Relaxed structures from a DFT study of the reaction Y-O-H* + Hf(NMe2)4 → Y-O-Hf(NMe2)3* + HNMe2 (next cycle's ligand exchange; following O-H* + YCp3 → O-Y(C5H5)2* + CpH and then O-Y(C5H5)2* + H2O → O-Y(C5H5)(OH)* + CpH and then O-Y(C5H5)(OH)* + H2O → O-Y(OH)2* + CpH; the grafted Y is bonded to three O and one OH of the surface) on α-cristobalite SiO2(101) with 4.9 single silanols per nm²

They can include metastable forms and reference structures, such as a clean host or a free molecule. Learned potentials proposed many of the starting structures, and made any amorphous part.

A slab (C6H34HfN3O66Si32Y), relaxed in r2SCAN+rVV10 with the first 40 atoms held:
143
Lattice="12.8567 0 0 -2.0524 12.6918 0 0 0 27.5" pbc="T T F"
H 7.08 2.814 6
H 3.353 5.987 6
H -0.375 9.16 6
H 8.755 12.333 6
H 1.73 0.184 6.474
H 10.859 3.357 6.474
H 7.132 6.53 6.474
H 3.405 9.703 6.474
O 5.86 1.102 7.332
O 2.133 4.275 7.332
O 11.262 7.448 7.332
O 7.535 10.621 7.332
Si 6.589 2.542 7.355
Si 2.862 5.715 7.355
Si -0.866 8.888 7.355
Si 8.264 12.061 7.355
Si 2.254 0.294 7.843
O 9.266 0.518 7.774
Si 11.383 3.467 7.843
O 5.539 3.691 7.774
Si 7.656 6.64 7.843
O 1.812 6.864 7.774
Si 3.929 9.813 7.843
O 10.942 10.037 7.774
O 0 2.816 7.898
O 9.129 5.989 7.898
O 5.402 9.162 7.898
O 1.675 12.335 7.898
Si 5.232 0.017 8.345
O 2.383 1.84 8.29
Si 1.505 3.19 8.345
O 11.512 5.013 8.29
Si 10.634 6.363 8.345
O 7.785 8.186 8.29
Si 6.907 9.536 8.345
O 4.058 11.358 8.29
O 7.806 2.577 8.414
O 4.078 5.75 8.414
O 0.351 8.923 8.414
O 9.48 12.096 8.414
Si 9.101 1.72 8.845
Si 5.383 4.897 8.844
O 10.41 2.667 8.868
O 6.682 5.854 8.861
Si 1.646 8.063 8.852
O 2.954 9.013 8.864
Si 10.775 11.236 8.855
O -0.777 12.191 8.865
O 5.253 0.655 9.839
O 10.675 6.991 9.829
O 6.945 10.196 9.818
O 1.565 3.748 9.866
O 8.852 1.144 10.335
O 5.224 4.32 10.336
O 1.42 7.459 10.331
O 10.532 10.67 10.346
O 5.53 8.446 11.141
O 1.769 11.599 11.138
O 9.319 5.223 11.216
Si 4.558 0.334 11.26
O 0.118 2.074 11.294
Si 0.942 3.473 11.33
Si 10.049 6.669 11.274
Si 6.305 9.86 11.252
O 8.98 7.819 11.648
O 3.573 1.514 11.737
O -0.081 4.684 11.654
O 5.247 11.02 11.658
Si 1.943 7.664 11.85
Si 9.389 1.285 11.85
Si 5.709 4.519 11.865
Si 11.071 10.78 11.871
O 10.847 0.611 11.974
O 3.431 7.049 11.993
O -0.311 10.162 11.971
O 7.187 3.913 12.106
O 2.063 9.214 12.237
Si 12.369 1.013 12.349
O 9.532 2.824 12.309
O 5.815 6.085 12.269
Si 4.957 7.45 12.29
Si 1.216 10.602 12.335
O 5.725 0.322 12.431
Si 8.74 4.233 12.368
O 11.22 6.69 12.389
O 7.464 9.855 12.376
O -1.71 12.326 12.358
O 2.053 3.448 12.509
Si 5.039 12.187 12.737
O 8.35 0.489 12.814
O 4.657 3.729 12.771
Si -0.312 5.837 12.764
O 0.953 6.839 12.835
Si 8.769 8.975 12.764
O 10.052 9.954 12.826
Si 3.439 2.668 12.895
O 5.106 8.236 13.72
O 1.418 11.317 13.719
O 12.453 1.762 13.801
O 8.963 4.949 13.818
H 9.866 4.918 14.162
O -0.637 5.128 14.201
H 3.653 5.789 14.15
H 5.922 8.059 14.205
O 8.425 8.29 14.199
O 4.683 11.548 14.221
H -0.337 4.215 14.282
H 8.701 7.374 14.318
H 4.791 10.588 14.292
O 3.476 2.051 14.373
H 12.354 1.209 14.579
H 6.365 5.918 14.72
Y 4.577 0.067 14.89
C 3.614 5.557 15.222
H 2.724 4.919 15.35
H 1.353 2.666 15.383
N 4.795 4.889 15.715
C 5.987 5.694 15.728
H 3.409 6.496 15.759
O 5.666 1.575 15.946
H 5.816 6.654 16.245
H 6.784 5.169 16.259
Hf 4.483 2.986 16.359
C 1.225 2.767 16.459
H 0.628 11.686 16.498
O 1.263 12.404 16.557
H 1.067 3.818 16.714
H 0.332 2.213 16.774
H 2.554 1.252 16.898
N 2.423 2.26 17.144
N 5.188 3.317 18.25
H 4.435 5.273 18.393
H 6.143 1.467 18.452
C 2.248 2.312 18.607
H 1.311 1.825 18.899
H 2.226 3.348 18.945
C 5.917 2.353 19.046
C 4.95 4.528 19.005
H 3.082 1.807 19.088
H 6.865 2.777 19.411
H 5.893 4.975 19.355
H 5.35 2.04 19.94
H 4.339 4.343 19.905

A slab (C6H34HfN3O66Si32Y), relaxed in r2SCAN+rVV10 with the first 40 atoms held:
143
Lattice="12.8567 0 0 -2.0524 12.6918 0 0 0 27.5" pbc="T T F"
H 7.08 2.814 6
H 3.353 5.987 6
H -0.375 9.16 6
H 8.755 12.333 6
H 1.73 0.184 6.474
H 10.859 3.357 6.474
H 7.132 6.53 6.474
H 3.405 9.703 6.474
O 5.86 1.102 7.332
O 2.133 4.275 7.332
O 11.262 7.448 7.332
O 7.535 10.621 7.332
Si 6.589 2.542 7.355
Si 2.862 5.715 7.355
Si -0.866 8.888 7.355
Si 8.264 12.061 7.355
Si 2.254 0.294 7.843
O 9.266 0.518 7.774
Si 11.383 3.467 7.843
O 5.539 3.691 7.774
Si 7.656 6.64 7.843
O 1.812 6.864 7.774
Si 3.929 9.813 7.843
O 10.942 10.037 7.774
O 0 2.816 7.898
O 9.129 5.989 7.898
O 5.402 9.162 7.898
O 1.675 12.335 7.898
Si 5.232 0.017 8.345
O 2.383 1.84 8.29
Si 1.505 3.19 8.345
O 11.512 5.013 8.29
Si 10.634 6.363 8.345
O 7.785 8.186 8.29
Si 6.907 9.536 8.345
O 4.058 11.358 8.29
O 7.806 2.577 8.414
O 4.078 5.75 8.414
O 0.351 8.923 8.414
O 9.48 12.096 8.414
Si 9.11 1.724 8.839
Si 5.379 4.893 8.845
O 10.408 2.681 8.863
O 6.679 5.851 8.862
Si 1.651 8.063 8.857
O 2.952 9.02 8.862
Si 10.775 11.236 8.85
O -0.777 12.189 8.865
O 5.277 0.648 9.831
O 1.536 3.787 9.849
O 10.683 7.012 9.816
O 6.855 10.181 9.84
O 8.947 1.142 10.334
O 5.199 4.287 10.325
O 1.485 7.458 10.346
O 10.516 10.65 10.332
Si 4.515 0.411 11.231
O 9.183 5.343 11.179
Si 9.987 6.747 11.236
O 1.689 11.687 11.17
O 0.063 2.14 11.275
Si 0.887 3.54 11.305
O 5.411 8.557 11.301
Si 6.216 9.959 11.309
O 8.959 7.951 11.55
O 3.549 1.658 11.551
O -0.125 4.766 11.623
O 5.226 11.157 11.764
Si 9.412 1.387 11.859
Si 5.659 4.524 11.856
Si 1.929 7.711 11.888
Si 11.053 10.815 11.851
O -0.344 10.169 11.985
O 7.137 3.918 12.122
O 10.852 0.737 12.179
O 9.542 2.954 12.229
O 5.792 6.1 12.18
O 3.389 7.087 12.201
O 2.045 9.278 12.207
O -1.688 12.377 12.248
Si 8.68 4.315 12.331
Si 1.175 10.644 12.336
O 5.625 0.413 12.444
Si 12.417 1.073 12.39
O 11.123 6.736 12.386
Si 4.941 7.455 12.399
O 7.421 9.938 12.399
O 2.001 3.517 12.478
Si -0.385 5.908 12.74
Si 8.736 9.053 12.71
O 8.304 0.668 12.783
Si 3.379 2.695 12.814
O 4.603 3.776 12.805
O 0.857 6.933 12.827
O 10.011 10.038 12.831
Si 4.984 12.354 12.833
O 1.341 11.327 13.749
O 8.918 5.023 13.789
O -0.196 1.696 13.882
O 5.262 8.024 13.898
H 9.833 4.988 14.106
H 6.192 7.918 14.143
O 8.402 8.271 14.113
H 0.72 1.63 14.181
O 3.325 1.912 14.194
O -0.739 5.199 14.17
H 8.733 7.365 14.178
H 7.433 2.051 14.345
H -0.32 4.349 14.339
O 4.715 11.963 14.356
H 7.589 11.841 14.819
Y 4.426 0.082 14.868
H 6.28 3.267 14.898
H 6.083 10.048 15.062
C 6.978 2.488 15.231
H 8.49 10.408 15.354
C 7.719 11.127 15.636
H 7.772 2.991 15.804
N 6.434 10.46 15.926
N 6.292 1.473 16.025
H 2.635 1.636 16.138
O 2.74 0.724 16.451
H 8.052 11.655 16.531
Hf 4.923 12.168 16.468
H 7.344 8.665 16.607
O 3.155 11.673 16.67
H 4.967 2.887 16.89
C 6.592 9.391 16.926
H 5.636 8.885 17.065
C 5.701 2.125 17.193
H 2.95 0.735 17.389
H 9.379 1.007 17.522
H 5.207 1.393 17.838
H 6.459 2.633 17.806
H 6.897 9.839 17.871
N 5.803 12.475 18.308
C 9.04 0.594 18.48
H 9.883 0.029 18.911
H 8.854 1.448 19.148
H 4.376 11.434 19.44
C 5.291 12.015 19.581
H 6.016 11.377 20.112
H 7.11 0.165 20.252

A slab (C6H34HfN3O66Si32Y), relaxed in r2SCAN+rVV10 with the first 40 atoms held:
143
Lattice="12.8567 0 0 -2.0524 12.6918 0 0 0 27.5" pbc="T T F"
H 7.08 2.814 6
H 3.353 5.987 6
H -0.375 9.16 6
H 8.755 12.333 6
H 1.73 0.184 6.474
H 10.859 3.357 6.474
H 7.132 6.53 6.474
H 3.405 9.703 6.474
O 5.86 1.102 7.332
O 2.133 4.275 7.332
O 11.262 7.448 7.332
O 7.535 10.621 7.332
Si 6.589 2.542 7.355
Si 2.862 5.715 7.355
Si -0.866 8.888 7.355
Si 8.264 12.061 7.355
Si 2.254 0.294 7.843
O 9.266 0.518 7.774
Si 11.383 3.467 7.843
O 5.539 3.691 7.774
Si 7.656 6.64 7.843
O 1.812 6.864 7.774
Si 3.929 9.813 7.843
O 10.942 10.037 7.774
O 0 2.816 7.898
O 9.129 5.989 7.898
O 5.402 9.162 7.898
O 1.675 12.335 7.898
Si 5.232 0.017 8.345
O 2.383 1.84 8.29
Si 1.505 3.19 8.345
O 11.512 5.013 8.29
Si 10.634 6.363 8.345
O 7.785 8.186 8.29
Si 6.907 9.536 8.345
O 4.058 11.358 8.29
O 7.806 2.577 8.414
O 4.078 5.75 8.414
O 0.351 8.923 8.414
O 9.48 12.096 8.414
Si 9.104 1.722 8.843
Si 5.377 4.889 8.845
O 10.41 2.673 8.865
O 6.679 5.848 8.864
Si 1.653 8.067 8.854
O 2.956 9.018 8.863
Si 10.774 11.238 8.851
O -0.777 12.19 8.867
O 5.282 0.65 9.832
O 1.531 3.798 9.837
O 10.698 6.977 9.835
O 6.9 10.178 9.833
O 8.894 1.157 10.337
O 5.183 4.274 10.32
O 10.513 10.68 10.345
O 1.482 7.494 10.357
O 9.24 5.259 11.194
O 1.787 11.65 11.183
Si 4.619 0.376 11.283
O 0.131 2.116 11.321
Si 0.926 3.535 11.302
Si 10.027 6.671 11.261
O 5.522 8.487 11.265
Si 6.29 9.913 11.305
O 3.62 1.593 11.644
O -0.126 4.726 11.63
O 8.998 7.863 11.604
Si 5.684 4.471 11.842
O 5.283 11.077 11.762
Si 9.412 1.322 11.855
Si 1.973 7.719 11.886
O -0.299 10.166 11.913
Si 11.085 10.79 11.854
O 10.881 0.666 12.012
O 7.161 3.838 12.051
O 3.437 7.079 12.136
O 5.838 6.044 12.177
O 9.574 2.88 12.29
Si 8.692 4.233 12.328
O 2.07 9.267 12.297
Si 1.204 10.649 12.335
O 5.763 0.34 12.437
Si 12.409 1.027 12.363
O 2.074 3.566 12.419
O 11.159 6.644 12.422
Si 4.997 7.407 12.352
O 7.504 9.892 12.382
O -1.682 12.335 12.352
Si -0.312 5.875 12.748
Si 8.795 8.998 12.736
O 8.379 0.576 12.823
Si 3.397 2.693 12.839
O 4.647 3.745 12.823
O 0.922 6.907 12.829
O 10.091 9.961 12.838
Si 5.063 12.24 12.881
O 1.248 11.372 13.739
O 8.846 4.961 13.791
O 12.567 1.608 13.901
O 5.255 7.981 13.86
H -0.368 2.562 14.021
H 6.193 8.074 14.085
O 3.195 2.02 14.25
H 9.699 4.841 14.22
O -0.51 5.137 14.203
H 8.706 7.328 14.207
O 8.455 8.259 14.156
H 6.813 1.827 14.297
O 4.94 11.706 14.378
H 0.159 5.33 14.863
H 5.762 3.057 14.983
H 0.711 0.825 15.098
Y 3.52 0.133 15.221
C 6.399 2.2 15.231
H 4.561 9.161 15.403
H 6.81 9.797 15.708
O 1.21 0.296 15.768
H 7.233 2.574 15.845
N 5.641 1.169 15.932
H -1.387 12.214 15.939
N 4.817 9.516 16.325
Hf 4.328 11.83 16.299
H 6.496 8.204 16.424
C 6.257 9.271 16.487
O 2.509 11.475 16.6
H 7.081 12.608 16.69
H 4.387 2.64 16.817
C 5.027 1.791 17.105
H 2.977 8.964 17.159
H 4.252 7.714 17.305
C 4.036 8.787 17.334
H 6.572 9.647 17.46
H 4.428 1.065 17.671
H 5.777 2.177 17.812
C 6.845 12.56 17.762
N 5.471 12.159 17.97
H 9.106 0.863 18.183
H 7.562 11.857 18.22
H 4.291 9.169 18.324
C 5.122 12.111 19.369
H 4.072 11.836 19.492
H 7.328 0.39 19.865
H 5.728 11.374 19.921
